Relaxed structures: amorphous SiO2/HfO2 with an oxide layer of 50% Ce and 50% Yb

Each slab has the added oxide between SiO2 below and HfO2 above. Learned potentials melted, quenched and relaxed it. DFT then relaxed only its middle, for up to 12 steps.

A slab (Ce4Hf24O110Si24Yb4), relaxed in r2SCAN:
166
Lattice="10.5 0 0 0 10.5 0 0 0 29" pbc="T T F"
O 4.412 6.795 5.408
O 7.144 5.593 5.51
O 6.762 8.245 5.548
O 9.366 8.758 5.556
O 7.743 0.365 5.742
O 1.712 7.989 5.739
O 1.966 5.513 5.944
Si 6.051 6.814 5.923
O 9.973 4.476 5.991
Si 2.872 6.86 6.129
Si 7.913 9.271 6.137
O 7.751 3.126 6.287
Si 8.308 4.665 6.313
O 5.55 1.588 6.418
Si 0.274 8.526 6.376
Si 7.18 1.645 6.617
Si 0.908 4.649 6.85
O 0.64 10.018 6.867
O 3.124 0.401 6.969
O 1.903 3.441 7.373
Si 4.538 0.977 7.536
O 5.881 6.712 7.535
O 10.245 7.582 7.576
O 8.402 5.485 7.71
O 3.268 7.054 7.707
Si 1.796 0.036 7.839
O 7.734 9.245 7.786
O 4.245 4.676 7.911
O 7.498 1.3 8.195
O 0.429 5.288 8.283
Si 4.544 6.226 8.293
Si 3.195 3.532 8.385
Si 9.655 6.299 8.361
O 5.365 10.351 8.386
O 4.045 2.17 8.494
O 1.057 1.199 8.733
Si 6.973 10.341 8.744
O 2.264 9.379 8.884
O 9.145 6.942 9.747
O 4.627 6.573 9.889
O 2.78 3.818 9.962
Si 0.491 0.911 10.223
O 7.264 9.723 10.189
O 9.89 10.189 10.283
O 9.316 4.535 10.406
O 5.9 1.719 10.604
O 10.247 2.212 10.728
O 6.96 5.755 10.685
Si 8.535 5.881 10.808
Yb 2.168 8.872 10.915
O 1.715 0.462 11.189
Ce 4.251 1.332 11.202
Si 5.452 5.953 11.178
Si 8.527 9.981 11.164
Si 9.783 3.503 11.547
Si 3.176 4.251 11.535
O 4.805 4.502 11.466
O 8.058 0.772 11.942
O 0.725 7.829 12.047
O 3.841 9.637 12.046
O 2.55 5.555 12.197
O 9.039 6.279 12.282
O 8.752 8.839 12.269
O 3.026 2.853 12.391
O 8.416 3.262 12.412
O 5.44 6.93 12.467
O 0.445 3.887 12.572
Si 9.768 7.682 12.71
Si 8.39 1.804 13.096
O 9.866 1.489 13.719
Yb 1.106 5.609 13.732
Si 3.955 9.899 13.672
O 5.279 0.385 13.77
Yb 1.374 2.131 13.848
Si 5.468 7.355 14.037
O 2.658 0.16 14.253
O 10.052 7.298 14.259
O 4.151 8.383 14.315
O 7.486 1.612 14.382
O 6.709 8.24 14.515
O 5.55 2.906 14.952
Si 5.829 1.296 15.125
O 1.191 3.92 15.114
O 5.189 6.119 15.055
O 1.782 6.711 15.512
Yb 9.265 1.091 15.808
O 0.911 1.167 15.781
O 9.054 9.487 15.9
O 4.385 0.977 16.006
Hf 5.397 4.315 16.249
O 6.823 0.552 16.297
O 3.443 4.531 16.317
Hf 7.086 8.995 16.344
Ce 10.268 7.75 16.402
Hf 2.62 0.559 16.57
Ce 3.533 7.161 16.579
O 7.954 7.213 16.906
Hf 1.683 4.266 17.035
O 2.156 9.078 17.021
O 7.2 4.457 17.143
O 5.183 8.702 17.119
O 0.04 5.687 17.311
O 9.547 2.445 17.537
O 5.275 2.777 17.791
O 2.056 2.314 17.88
O 5.193 5.888 17.864
O 2.442 5.899 18.188
O 10.436 9.261 18.229
Hf 7.288 6.149 18.49
O 7.278 9.394 18.456
O 3.503 0.15 18.681
Ce 7.431 2.823 18.655
Hf 0.164 2.088 19.148
Hf 1.905 9.175 19.066
Hf 5.271 9.295 19.078
O 8.612 4.752 19.195
O 3.59 7.984 19.204
Hf 4.188 2.133 19.286
Hf 10.309 5.838 19.313
O 8.853 7.299 19.355
O 8.941 0.931 19.502
Hf 4.048 5.803 19.481
Hf 8.95 9.412 19.503
O 3.5 3.939 19.685
O 0.694 3.99 19.67
O 1.151 0.465 19.818
O 5.82 0.736 19.765
O 6.205 4.124 19.84
O 6.085 7.422 19.784
O 0.998 7.516 19.845
O 4.864 2.306 21.414
O 10.118 2.304 21.39
O 4.863 5.805 21.413
O 10.117 5.803 21.39
O 4.863 9.304 21.414
O 10.116 9.303 21.39
O 2.146 2.297 21.599
O 7.391 2.307 21.598
O 2.145 5.799 21.597
O 7.39 5.804 21.598
O 2.146 9.3 21.599
O 7.388 9.305 21.6
Hf 1.031 0.549 21.878
Hf 6.276 0.556 21.895
Hf 1.031 4.049 21.875
Hf 6.276 4.054 21.896
Hf 1.03 7.55 21.875
Hf 6.276 7.553 21.895
Hf 3.611 2.298 22.997
Hf 8.868 2.304 22.978
Hf 3.61 5.799 22.995
Hf 8.868 5.803 22.977
Hf 3.611 9.299 22.997
Hf 8.867 9.303 22.978
O 10.159 0.553 23.346
O 10.162 4.051 23.346
O 10.16 7.554 23.345
O 2.463 0.548 23.418
O 4.906 0.552 23.37
O 7.72 0.557 23.413
O 2.463 4.049 23.413
O 4.907 4.052 23.371
O 7.721 4.056 23.414
O 2.463 7.548 23.413
O 4.907 7.55 23.37
O 7.721 7.553 23.412

A slab (Ce4Hf24O110Si24Yb4), relaxed in r2SCAN:
166
Lattice="10.5 0 0 0 10.5 0 0 0 29" pbc="T T F"
O 4.008 6.889 5.081
O 0.987 2.714 5.219
O 1.86 5.415 5.207
O 1.375 8.033 5.265
O 0.278 0.039 5.411
O 5.607 4.732 5.451
O 6.736 7.254 5.465
O 9.162 8.438 5.619
Si 2.464 6.873 5.677
O 5.872 1.86 5.802
Si 0.933 4.253 5.84
Si 5.41 6.345 5.775
O 9.908 4.815 5.946
Si 0.179 8.973 5.918
Si 1.073 1.298 6.07
O 6.916 9.828 6.064
O 2.594 0.757 6.292
Si 6.163 3.413 6.268
O 7.766 3.491 6.287
Si 7.649 8.38 6.256
Si 6.219 0.589 6.799
Si 8.824 4.387 7.086
O 2.664 7.051 7.297
O 1.383 4.031 7.37
O 5.21 6.527 7.373
O 4.829 0.07 7.495
O 0.377 8.959 7.516
O 0.527 1.597 7.6
Si 3.307 0.58 7.747
O 5.564 3.476 7.769
O 8.032 5.595 7.766
O 7.292 1.156 7.911
O 7.77 8.082 7.867
Si 3.836 6.4 8.224
Si 0.557 3.048 8.349
O 9.531 3.603 8.327
O 3.46 4.846 8.347
O 3.392 2.081 8.369
Si 4.21 3.451 8.633
O 2.446 10.055 8.709
Si 8.131 6.826 8.805
Si 0.957 9.456 8.941
Si 6.967 0.776 9.513
O 9.529 6.866 9.598
O 4.113 7.301 9.552
O 10.429 10.38 9.687
O 1.128 3.038 9.836
O 5.449 0.145 9.866
O 1.244 8.163 9.925
O 7.034 6.826 10.048
O 7.085 2.23 10.194
O 4.683 3.455 10.183
O 7.798 10.136 10.28
Ce 5.35 8.692 10.579
Si 0.148 7.295 10.695
Si 6.018 3.121 11.016
O 6.861 4.481 11.307
Si 0.875 2.858 11.436
Yb 9.553 0.064 11.509
Si 6.907 6.04 11.525
O 0.753 6.052 11.451
O 9.888 3.506 11.826
O 0.715 1.34 11.892
O 9.938 8.297 11.897
O 5.595 6.713 12.127
O 1.895 3.849 12.239
O 5.662 2.395 12.394
O 8.189 6.456 12.456
Si 1.458 5.341 12.765
O 5.079 9.156 12.781
O 8.469 1.516 12.892
Si 8.819 7.827 13.039
O 7.792 9.11 12.964
Si 9.371 2.863 13.211
O 2.724 6.208 13.201
Si 6.348 9.297 13.803
O 0.324 5.29 13.939
Hf 6.749 2.08 13.979
O 8.242 3.798 13.968
Yb 4.393 7.048 13.951
O 10.443 2.547 14.384
O 9.348 7.595 14.547
O 6.35 0.182 14.624
O 6.254 8.061 14.803
O 5.62 3.167 15.184
Hf 9.271 5.391 15.161
O 7.316 5.632 15.451
O 7.847 1.851 15.834
O 10.167 10.409 15.765
O 4.131 6.65 15.986
Hf 9.903 1.832 16.106
O 1.46 7.625 16.154
Hf 10.25 8.529 16.362
Ce 6.834 3.85 16.65
O 9.293 4.074 16.717
Yb 6.909 7.347 16.75
Yb 7.017 0.202 17.039
O 9.23 6.626 16.994
O 0.953 2.061 17.311
Hf 2.807 6.812 17.332
O 8.396 9.06 17.279
O 5.655 9.114 17.401
O 5.953 5.621 17.63
O 8.796 1.639 18.232
O 5.71 1.793 18.163
O 1.041 5.532 18.195
O 0.299 8.749 18.363
O 3.289 8.393 18.529
Hf 9.547 5.351 18.616
O 3.621 5.402 18.794
O 7.576 4.248 19.099
O 7.142 7.595 19.086
Ce 0.55 1.778 19.251
Hf 8.845 8.764 19.336
Hf 5.514 8.852 19.313
O 2.367 0.422 19.402
O 7.272 10.206 19.4
Hf 3.899 1.758 19.492
Hf 5.598 5.352 19.49
O 2.426 3.082 19.647
Ce 7.321 2.026 19.722
Hf 1.768 8.894 19.735
Hf 1.97 5.106 19.916
O 9.598 6.915 19.921
O 10.369 3.888 19.996
O 5.124 3.421 20.149
O 4.866 0.123 20.177
O 4.973 7.086 20.214
O 10.173 10.35 20.174
O 1.806 7.044 20.347
O 3.457 1.788 21.741
O 8.707 1.791 21.73
O 3.457 5.287 21.741
O 8.71 5.293 21.727
O 3.453 8.795 21.741
O 8.707 8.802 21.727
O 0.738 1.792 21.932
O 5.985 1.789 21.935
O 0.739 5.29 21.929
O 5.985 5.292 21.927
O 0.736 8.794 21.934
O 5.982 8.792 21.928
Hf 4.868 0.041 22.224
Hf 10.122 0.044 22.214
Hf 4.871 3.54 22.221
Hf 10.124 3.54 22.212
Hf 4.87 7.041 22.222
Hf 10.126 7.041 22.21
Hf 2.208 1.789 23.327
Hf 7.462 1.79 23.317
Hf 2.207 5.287 23.325
Hf 7.461 5.292 23.311
Hf 2.206 8.791 23.328
Hf 7.46 8.793 23.313
O 1.061 0.042 23.748
O 3.504 0.04 23.702
O 6.314 0.039 23.746
O 8.756 0.044 23.69
O 1.06 3.541 23.748
O 3.505 3.537 23.697
O 6.315 3.545 23.742
O 8.755 3.543 23.683
O 1.063 7.038 23.743
O 3.505 7.04 23.697
O 6.316 7.043 23.741
O 8.758 7.044 23.68

A slab (Ce4Hf24O110Si24Yb4), relaxed in r2SCAN:
166
Lattice="10.5 0 0 0 10.5 0 0 0 29" pbc="T T F"
O 7.545 0.778 5.142
O 10.329 0.141 5.258
O 1.851 8.677 5.37
O 4.796 1.503 5.486
O 2.276 0.732 5.636
O 2.401 5.958 5.588
O 6.737 3.185 5.654
Si 8.825 0.057 5.871
Si 6.364 1.635 5.899
O 4.416 7.71 5.871
O 8.548 8.969 5.865
Si 2.773 7.508 6.023
Si 1.202 10.078 5.963
O 2.776 3.269 6.146
O 6.147 5.694 6.066
Si 3.366 1.736 6.253
O 0.393 4.509 6.602
Si 2.027 4.667 6.556
Si 6.69 4.343 6.766
O 9.346 6.672 6.807
Si 5.548 6.995 6.827
Si 8.456 7.984 7.131
O 8.212 4.478 7.309
O 6.854 7.806 7.339
O 8.913 0.657 7.403
Si 9.656 5.201 7.418
O 6.475 1.238 7.481
O 2.497 7.604 7.623
O 0.888 9.844 7.554
O 3.584 1.217 7.768
O 5.593 3.934 7.909
O 2.55 5.073 8.044
O 4.798 6.534 8.188
O 9.142 8.653 8.436
Si 7.773 1.135 8.465
O 1.22 2.45 8.549
Si 3.217 6.475 8.534
Si 2.431 1.584 8.851
Si 0.05 9.358 8.856
O 10.115 5.268 8.965
O 7.732 2.609 9.159
Si 6.594 3.792 9.356
O 7.399 0.16 9.707
O 0.754 8.207 9.766
O 10.23 0.067 9.887
O 7.622 4.984 9.92
O 3.12 6.776 10.087
O 2.749 0.999 10.315
Si 9.222 5.093 10.311
O 5.504 3.51 10.516
O 9.655 6.421 11.145
O 9.757 3.808 11.174
Si 0.262 7.602 11.214
Si 7.145 0.289 11.311
Si 9.972 10.352 11.482
Si 3.179 7.053 11.682
Si 2.151 1.283 11.803
O 6.427 9.431 11.776
O 6.34 1.546 11.898
O 9.943 8.812 11.935
O 8.607 0.49 11.995
O 1.74 2.875 12.003
Si 5.832 3.089 12.075
O 1.607 7.354 12.064
O 4.046 8.384 12.089
O 0.713 0.594 12.184
Si 0.251 3.582 12.428
O 3.749 5.777 12.421
O 6.806 4.17 12.757
O 3.052 0.649 12.932
Si 5.416 8.784 12.873
O 4.564 2.867 13.063
O 0.748 4.91 13.174
O 6.05 7.507 13.626
O 10.138 2.733 13.672
Yb 2.978 4.326 13.652
O 5.28 9.866 14.127
Hf 4.317 1.19 14.449
Ce 6.626 5.574 14.422
O 8.876 6.292 14.585
Ce 0.936 1.238 14.783
O 2.713 2.411 14.948
O 4.561 5.035 15.167
O 0.088 9.81 15.226
Ce 10.169 4.786 15.321
O 1.869 4.97 15.392
O 7.867 3.988 15.542
Yb 9.079 8.182 15.689
O 3.258 10.49 15.752
O 5.475 1.961 15.966
O 3.427 7.541 15.96
Yb 5.173 8.661 16.149
O 6.976 7.445 16.161
O 0.3 7.19 16.273
Yb 1.814 8.89 16.276
O 0.079 2.436 16.356
Hf 3.235 5.611 16.593
Hf 6.824 3.074 16.977
O 6.198 4.896 17.573
O 5.248 10.17 17.707
O 8.897 0.042 17.766
O 1.46 0.299 17.793
O 8.862 7.963 17.847
Ce 3.842 1.414 17.904
O 3.691 4.117 17.88
O 1.534 5.429 17.895
O 9.02 5.476 17.904
Hf 10.178 1.474 18.092
Hf 7.148 6.745 18.128
O 8.374 2.726 18.227
O 5.251 7.588 18.181
O 1.894 8.124 18.25
Hf 0.148 6.879 18.361
O 5.657 2.548 18.705
O 0.172 3.07 19.289
Hf 1.947 4.184 19.43
Hf 5.18 4.344 19.364
Hf 8.711 9.412 19.429
O 2.889 2.404 19.461
Hf 8.993 4.223 19.464
Hf 5.478 9.236 19.481
Hf 1.575 9.611 19.502
O 7.184 8.035 19.69
O 10.456 8.311 19.791
O 3.557 10.223 19.802
O 10.418 0.341 19.933
O 7.051 5.256 19.879
O 6.994 0.027 19.962
O 3.535 5.37 20.038
O 0.068 5.505 19.985
O 1.768 4.228 21.595
O 5.269 4.227 21.592
O 8.771 4.229 21.59
O 1.761 9.479 21.587
O 5.27 9.477 21.587
O 8.78 9.479 21.587
O 1.768 1.506 21.782
O 5.269 1.503 21.783
O 8.771 1.506 21.779
O 1.766 6.753 21.784
O 5.267 6.752 21.784
O 8.768 6.755 21.779
Hf 0.019 0.387 22.073
Hf 3.516 0.392 22.071
Hf 7.021 0.39 22.069
Hf 0.016 5.636 22.075
Hf 3.515 5.638 22.077
Hf 7.019 5.639 22.074
Hf 1.768 2.972 23.177
Hf 5.269 2.974 23.174
Hf 8.771 2.973 23.173
Hf 1.765 8.226 23.172
Hf 5.268 8.225 23.171
Hf 8.77 8.225 23.17
O 0.014 4.265 23.549
O 7.02 4.267 23.545
O 3.514 9.518 23.539
O 7.021 9.517 23.539
O 0.018 1.822 23.6
O 3.518 1.826 23.598
O 7.02 1.825 23.597
O 3.518 4.268 23.55
O 0.015 7.073 23.6
O 3.517 7.078 23.599
O 7.019 7.077 23.598
O 0.019 9.516 23.55

A slab (Ce4Hf24O110Si24Yb4), relaxed in r2SCAN:
166
Lattice="10.5 0 0 0 10.5 0 0 0 29" pbc="T T F"
O 3.939 5.173 5.302
O 6.318 6.711 5.279
O 1.421 1.264 5.533
O 8.316 8.392 5.458
O 9.181 1.003 5.599
O 1.202 4.577 5.597
O 3.978 0.631 5.734
O 0.269 9.429 5.734
O 8.992 4.563 5.796
O 10.44 6.802 5.805
O 5.67 9.144 5.766
O 6.534 1.057 5.958
Si 5.37 5.598 5.971
Si 6.825 8.054 6.04
Si 0.126 0.5 6.117
O 6.305 4.277 6.127
Si 2.709 4.539 6.19
Si 9.786 8.22 6.164
Si 10.389 5.257 6.278
Si 5.329 0.082 6.408
Si 2.78 1.459 6.402
O 3.137 3.019 6.487
Si 7.97 1.132 6.681
Si 7.769 4.099 6.785
O 8.038 2.604 7.316
O 4.993 6.322 7.371
O 2.613 5.385 7.574
O 0.086 0.824 7.729
O 7.034 8.044 7.669
O 9.595 8.329 7.779
O 8.042 10.459 7.792
O 2.591 0.856 7.903
O 10.423 5.112 7.913
O 5.168 0.045 8.031
O 7.86 4.992 8.135
Si 3.793 6.082 8.415
Si 8.206 8.943 8.358
Si 1.27 0.757 8.83
Si 9.235 4.966 9.005
O 4.215 2.171 9.33
O 3.562 7.438 9.29
Si 4.859 0.675 9.484
O 4.112 4.859 9.519
O 1.092 9.917 9.66
O 1.213 2.046 9.784
O 9.359 3.635 9.912
O 9.171 6.216 10.003
O 8.205 8.961 9.977
O 3.846 10.057 10.075
Si 4.145 3.459 10.308
Si 3.648 8.519 10.526
O 6.074 0.896 10.56
O 5.429 3.291 11.301
O 6.855 6.004 11.348
O 2.161 8.475 11.32
Si 1.127 9.768 11.287
Si 1.515 2.178 11.371
O 2.844 3.192 11.365
Si 9.239 3.371 11.516
Si 8.471 6.15 11.463
Si 8.634 9.022 11.573
O 10.104 9.695 11.742
Si 6.388 1.995 11.766
O 7.971 2.397 11.76
O 4.607 8.236 11.777
O 1.78 0.651 11.899
O 0.171 2.791 12.042
O 9.035 4.824 12.233
O 8.873 7.517 12.17
O 4.309 5.687 12.393
O 7.529 9.736 12.479
Si 5.898 5.883 12.656
O 5.881 1.575 13.245
Yb 2.944 7.308 13.204
O 6.199 4.513 13.523
Ce 3.859 3.75 13.701
Ce 5.714 9.317 13.672
O 6.374 6.981 13.787
O 1.359 8.453 13.846
O 2.364 2.443 14.097
O 2.476 5.489 14.337
O 4.152 8.366 14.516
O 5.683 0.008 15.52
Ce 6.713 5.355 15.543
O 10.422 0.142 15.611
Yb 6.528 1.956 15.579
O 4.947 3.614 15.631
O 7.854 3.672 15.649
O 2.512 0.045 15.652
Hf 1.296 1.707 15.708
O 0.411 3.614 15.676
Hf 1.127 9.012 15.654
Hf 1.196 5.409 15.883
O 0.121 7.097 15.886
O 2.725 2.174 17.113
O 8.004 1.52 17.235
O 2.792 5.361 17.22
O 7.991 5.761 17.232
O 2.672 8.406 17.186
Ce 4.099 10.419 17.183
Yb 9.319 3.507 17.402
O 5.412 1.924 17.499
O 5.374 5.392 17.547
O 8.199 8.841 17.493
O 0.183 1.735 17.554
O 0.014 5.33 17.641
O 5.352 8.56 17.581
O 0.191 8.936 17.62
Hf 9.369 0.059 17.849
Hf 4.173 3.577 17.762
Hf 9.456 7.174 17.849
Hf 4.063 7.036 17.964
O 2.628 0.064 18.885
O 7.823 3.599 18.948
Hf 6.771 1.768 19.056
Hf 1.517 1.893 19.102
Yb 1.506 5.245 19.145
Hf 6.818 5.367 19.103
Hf 1.57 8.827 19.112
Hf 6.79 8.837 19.062
O 2.787 3.488 19.219
O 7.973 0.091 19.327
O 7.953 7.073 19.328
O 5.469 0.05 19.429
O 2.747 7.142 19.398
O 0.152 0.076 19.545
O 0.176 3.438 19.538
O 5.38 3.595 19.483
O 0.142 7.191 19.499
O 5.408 7.013 19.558
O 1.318 1.806 21.188
O 6.568 1.807 21.19
O 1.318 5.315 21.186
O 6.568 5.312 21.189
O 1.32 8.813 21.187
O 6.569 8.812 21.189
O 4.041 1.816 21.383
O 9.29 1.817 21.383
O 4.041 5.315 21.384
O 9.29 5.316 21.382
O 4.041 8.815 21.383
O 9.292 8.814 21.383
Hf 5.157 0.065 21.672
Hf 10.406 0.066 21.671
Hf 5.155 3.566 21.676
Hf 10.404 3.567 21.672
Hf 5.156 7.067 21.673
Hf 10.406 7.065 21.671
Hf 2.57 1.812 22.772
Hf 7.821 1.813 22.774
Hf 2.57 5.314 22.772
Hf 7.821 5.314 22.774
Hf 2.57 8.814 22.772
Hf 7.822 8.814 22.773
O 1.277 0.065 23.144
O 6.528 0.066 23.145
O 1.278 3.567 23.142
O 6.528 3.564 23.147
O 1.277 7.067 23.144
O 6.528 7.068 23.145
O 3.718 0.065 23.196
O 8.969 0.064 23.196
O 3.718 3.564 23.2
O 8.969 3.566 23.199
O 3.718 7.064 23.197
O 8.97 7.063 23.198

A slab (Ce4Hf24O110Si24Yb4), relaxed in r2SCAN:
166
Lattice="10.5 0 0 0 10.5 0 0 0 30" pbc="T T F"
O 1.486 5.811 5.486
O 2.027 2.975 5.742
O 1.448 0.438 5.779
O 0.643 8.482 5.842
O 9.312 0.175 6.16
O 3.98 1.221 6.157
O 10.128 4.132 6.238
Si 1.259 4.335 6.199
O 6.756 0.891 6.322
Si 1.515 7.2 6.395
O 5.111 9.277 6.403
Si 0.287 9.986 6.401
Si 2.407 1.551 6.475
O 3.102 7.544 6.608
Si 5.26 0.381 6.728
Si 8.188 0.898 7.134
Si 4.492 8.036 7.286
O 7.865 5.227 7.415
O 8.543 2.497 7.461
Si 9.067 4.085 7.494
O 5.612 6.841 7.482
O 1.867 4.511 7.702
O 0.76 6.857 7.801
O 0.387 9.993 8.025
O 2.063 1.444 8.105
O 5.217 0.581 8.328
Si 6.961 6.324 8.281
O 8.077 10.421 8.48
Si 0.943 5.465 8.622
O 10.018 4.666 8.745
O 7.754 7.709 8.713
O 4.125 8.691 8.743
Si 0.948 0.635 9.026
Si 7.725 9.179 9.45
Si 4.861 9.972 9.436
O 6.542 5.484 9.572
O 1.683 9.942 9.864
O 6.238 9.388 9.986
O 1.513 5.927 10.088
O 0.371 1.615 10.163
O 4.297 4.613 10.611
O 8.588 9.425 10.816
O 4.017 10.254 10.797
Si 5.853 5.085 10.959
Si 2.52 9.721 11.189
O 2.224 3.006 11.39
Si 1.157 1.795 11.62
O 6.568 3.739 11.591
Si 1.703 6.595 11.57
O 2.361 8.123 11.613
Si 3.349 4.101 11.818
O 5.933 6.221 12.069
O 1.876 0.402 12.151
O 2.591 5.457 12.424
O 0.313 6.596 12.372
Si 8.157 9.355 12.387
O 10.486 2.05 12.69
O 6.551 9.448 12.677
O 8.601 7.865 12.81
Si 5.988 3.18 13.007
O 4.354 3.522 12.973
O 6.358 1.671 13.3
O 8.901 10.472 13.32
Si 9.735 6.952 13.55
Si 5.37 9.435 13.773
O 3.99 10.239 13.809
Si 9.894 1.164 13.915
O 8.851 5.661 13.987
Yb 6.659 6.311 14.014
O 2.122 2.742 14.166
O 5.011 7.892 14.192
O 6.561 4.079 14.305
O 0.058 7.691 14.732
O 8.966 2.169 14.777
O 0.482 0.424 14.889
Ce 2.92 1.178 15.202
Ce 2.04 4.621 15.183
O 7.674 7.794 15.184
O 6.093 9.906 15.226
Yb 7.005 1.369 15.266
O 4.379 5.731 15.514
Yb 8.694 4.212 15.585
O 4.961 2.106 15.673
O 0.218 4.553 15.794
Ce 3.797 7.819 16.094
Si 7.094 8.893 16.102
Yb 0.073 9.185 16.13
Ce 5.369 4.045 16.483
O 7.157 5.612 16.527
O 2.417 9.591 16.473
O 2.647 2.989 16.645
O 8.268 9.942 16.587
O 2.224 6.522 16.678
O 7.346 2.869 16.757
O 6.193 8.529 17.414
O 0.681 8.441 18.139
O 1.083 0.998 18.338
O 6.35 0.987 18.423
O 8.908 4.464 18.365
O 3.754 4.623 18.395
O 3.578 0.964 18.465
O 1.196 4.466 18.506
Hf 7.613 6.078 18.471
O 8.552 7.935 18.486
O 3.492 7.985 18.459
O 8.851 1.023 18.587
O 6.349 4.36 18.586
Hf 2.273 2.695 18.663
Hf 2.296 6.133 18.688
Hf 2.212 9.814 18.696
Hf 7.6 9.861 18.692
Hf 7.547 2.657 18.814
O 6.031 6.477 19.719
Hf 4.942 0.952 19.926
Hf 10.196 4.516 19.94
Hf 10.074 8.047 19.886
Hf 10.26 1.014 19.991
Hf 4.934 4.478 20.014
O 0.788 6.404 20
Hf 4.809 8.016 20.025
O 6.041 9.595 20.013
O 0.817 2.728 20.176
O 0.827 9.753 20.232
O 6.042 2.668 20.266
O 3.539 2.816 20.338
O 8.815 2.828 20.434
O 3.542 6.225 20.428
O 8.784 6.172 20.362
O 3.514 9.738 20.401
O 8.769 9.728 20.394
O 4.672 0.997 22.066
O 9.919 1.007 22.054
O 4.676 4.5 22.063
O 9.92 4.504 22.057
O 4.676 7.992 22.069
O 9.923 8.001 22.058
O 2.145 0.992 22.25
O 7.391 1.007 22.257
O 2.145 4.492 22.251
O 7.393 4.509 22.262
O 2.149 7.991 22.256
O 7.394 8.004 22.261
Hf 3.261 2.744 22.543
Hf 8.507 2.757 22.542
Hf 3.263 6.24 22.546
Hf 8.509 6.256 22.546
Hf 3.262 9.743 22.548
Hf 8.506 9.756 22.541
Hf 0.672 0.995 23.637
Hf 0.673 4.492 23.641
Hf 0.674 7.993 23.642
Hf 5.923 1.002 23.651
Hf 5.922 4.502 23.653
Hf 5.925 8 23.655
O 4.629 2.752 24.02
O 9.879 2.752 24.014
O 4.626 6.244 24.028
O 9.877 6.25 24.019
O 4.625 9.749 24.027
O 9.876 9.756 24.012
O 1.821 2.741 24.064
O 7.072 2.753 24.073
O 1.818 6.24 24.065
O 7.071 6.256 24.079
O 1.817 9.742 24.065
O 7.068 9.754 24.07
